Relaxed surfaces of Rb2GeCl6 (Fm-3m)

Miller indices refer to the conventional cell with roughly a = 9.8 Å. A slab's termination, or an adsorbate's site, needn't be the most stable one. Unless it was free, the lattice is the bulk crystal's, which may come from another functional.

A (111) slab (18 Cl, 3 Ge and 6 Rb atoms), relaxed in r2SCAN+rVV10:
27
Lattice="6.9456 0 0 -3.4728 6.015 0 0 0 30.0776" pbc="T T F"
Cl 0 1.894 8.024
Cl -1.832 5.068 8.024
Cl 1.832 5.068 8.024
Rb 3.473 2.005 8.103
Ge 0 0 9.324
Cl 1.625 0.938 10.692
Cl 5.321 0.938 10.692
Cl 3.473 4.139 10.692
Rb 0 4.01 10.79
Rb 0 0 13.616
Cl -1.632 3.068 13.707
Cl 1.632 3.068 13.707
Cl 0 5.895 13.707
Ge 0 4.01 15.039
Cl 0 2.125 16.371
Cl -1.632 4.952 16.371
Cl 1.632 4.952 16.371
Rb 3.473 2.005 16.462
Rb 0 4.01 19.287
Cl 1.848 1.067 19.386
Cl 5.098 1.067 19.386
Cl 3.473 3.881 19.386
Ge 3.473 2.005 20.753
Rb 0 0 21.974
Cl 3.473 0.111 22.054
Cl 1.832 2.952 22.054
Cl 5.113 2.952 22.054

A (331) slab (30 Cl, 5 Ge and 10 Rb atoms), relaxed in r2SCAN+rVV10:
45
Lattice="6.9456 0 0 3.4728 15.1375 0 0 0 28.0907" pbc="T T F"
Cl 1.654 1.235 7.967
Cl 5.292 1.235 7.967
Cl 6.946 3.861 9.016
Rb 3.473 3.924 9.086
Ge 6.946 1.6 9.478
Cl 3.473 14.496 10.087
Cl 1.834 6.816 10.189
Cl 5.111 6.816 10.189
Rb 6.946 14.554 10.162
Cl 1.617 1.992 11.143
Cl 5.329 1.992 11.143
Cl 3.473 9.442 11.284
Rb 6.946 9.437 11.385
Ge 3.473 7.183 11.754
Rb 6.946 4.774 12.345
Cl 3.473 4.937 12.3
Cl 5.319 12.368 12.45
Cl 8.572 12.368 12.45
Rb 6.946 0.042 13.448
Cl 1.848 7.533 13.379
Cl 5.098 7.533 13.379
Cl 6.946 14.991 13.512
Ge 6.946 12.747 14.045
Rb 3.473 10.316 14.642
Cl 6.946 10.504 14.579
Cl 1.625 2.825 14.711
Cl 5.321 2.825 14.711
Cl 5.319 13.126 15.641
Cl 8.572 13.126 15.641
Rb 3.473 5.583 15.745
Cl 6.946 5.42 15.791
Ge 6.946 3.174 16.337
Rb 3.473 0.92 16.706
Cl 6.946 0.915 16.807
Cl 5.09 8.366 16.947
Cl 8.802 8.366 16.947
Cl 1.638 3.541 17.902
Cl 5.307 3.541 17.902
Rb 6.946 10.94 17.928
Cl 3.473 10.999 18.004
Ge 3.473 8.757 18.613
Rb 6.946 6.433 19.005
Cl 3.473 6.496 19.075
Cl 5.126 9.122 20.124
Cl 8.765 9.122 20.124

A (110) slab (18 Cl, 3 Ge and 6 Rb atoms), relaxed in r2SCAN+rVV10:
27
Lattice="6.9456 0 0 0 9.8225 0 0 0 26.1095" pbc="T T F"
Cl 1.654 0 7.966
Cl 5.292 0 7.966
Ge 0 0 9.521
Cl 0 2.313 9.597
Cl 0 7.51 9.597
Rb 3.473 2.292 9.692
Rb 3.473 7.53 9.692
Cl 1.616 0 11.234
Cl 5.33 0 11.234
Cl 1.846 4.911 11.415
Cl 5.1 4.911 11.415
Rb 0 2.427 13.055
Cl 3.473 2.606 13.055
Ge 3.473 4.911 13.055
Cl 3.473 7.216 13.055
Rb 0 7.396 13.055
Cl 1.846 4.911 14.695
Cl 5.1 4.911 14.695
Cl 1.616 0 14.876
Cl 5.33 0 14.876
Rb 3.473 2.292 16.418
Rb 3.473 7.53 16.418
Cl 0 2.313 16.513
Cl 0 7.51 16.513
Ge 0 0 16.589
Cl 1.654 0 18.143
Cl 5.292 0 18.143

A (211) slab (36 Cl, 6 Ge and 12 Rb atoms), relaxed in r2SCAN+rVV10 with the first 24 atoms held:
54
Lattice="6.9456 0 0 0 17.0131 0 0 0 28.8723" pbc="T T F"
Rb 3.473 7.089 11.96
Ge 3.473 11.342 11.96
Rb 3.473 15.595 11.96
Cl 0 7.004 12.081
Cl 1.841 12.675 12.902
Cl 5.105 12.675 12.902
Cl 1.632 4.339 13.023
Cl 5.314 4.339 13.023
Cl 3.473 10.01 13.844
Rb 0 1.418 13.965
Ge 0 5.671 13.965
Rb 0 9.924 13.965
Cl 3.473 1.333 14.086
Cl 1.632 7.004 14.907
Cl 5.314 7.004 14.907
Cl 1.841 15.681 15.028
Cl 5.105 15.681 15.028
Cl 0 4.339 15.849
Ge 3.473 0 15.97
Rb 3.473 4.253 15.97
Rb 3.473 12.76 15.97
Cl 0 12.675 16.091
Cl 1.841 1.333 16.912
Cl 5.105 1.333 16.912
Cl 0 1.536 8.112
Rb 3.473 1.759 8.334
Cl 1.637 15.813 8.959
Cl 5.308 15.813 8.959
Cl 3.473 4.691 9.586
Ge 0 0.062 9.938
Rb 0 4.292 10.073
Cl 3.473 12.71 10.087
Rb 0 12.826 10.08
Cl 1.614 1.366 10.964
Cl 5.332 1.366 10.964
Cl 1.834 10.024 11.022
Cl 5.112 10.024 11.022
Cl 0 15.683 11.793
Cl 1.625 10.036 17.051
Cl 5.32 10.036 17.051
Rb 0 15.615 17.848
Cl 3.473 15.657 17.839
Cl 3.473 7.178 17.886
Rb 0 7.104 17.985
Ge 0 11.388 18.014
Cl 1.636 12.714 18.921
Cl 5.309 12.714 18.921
Cl 1.909 4.446 19.148
Cl 5.037 4.446 19.148
Ge 3.473 5.944 19.702
Cl 0 10.031 19.88
Rb 3.473 10.007 19.887
Cl 1.911 7.042 20.895
Cl 5.034 7.042 20.895
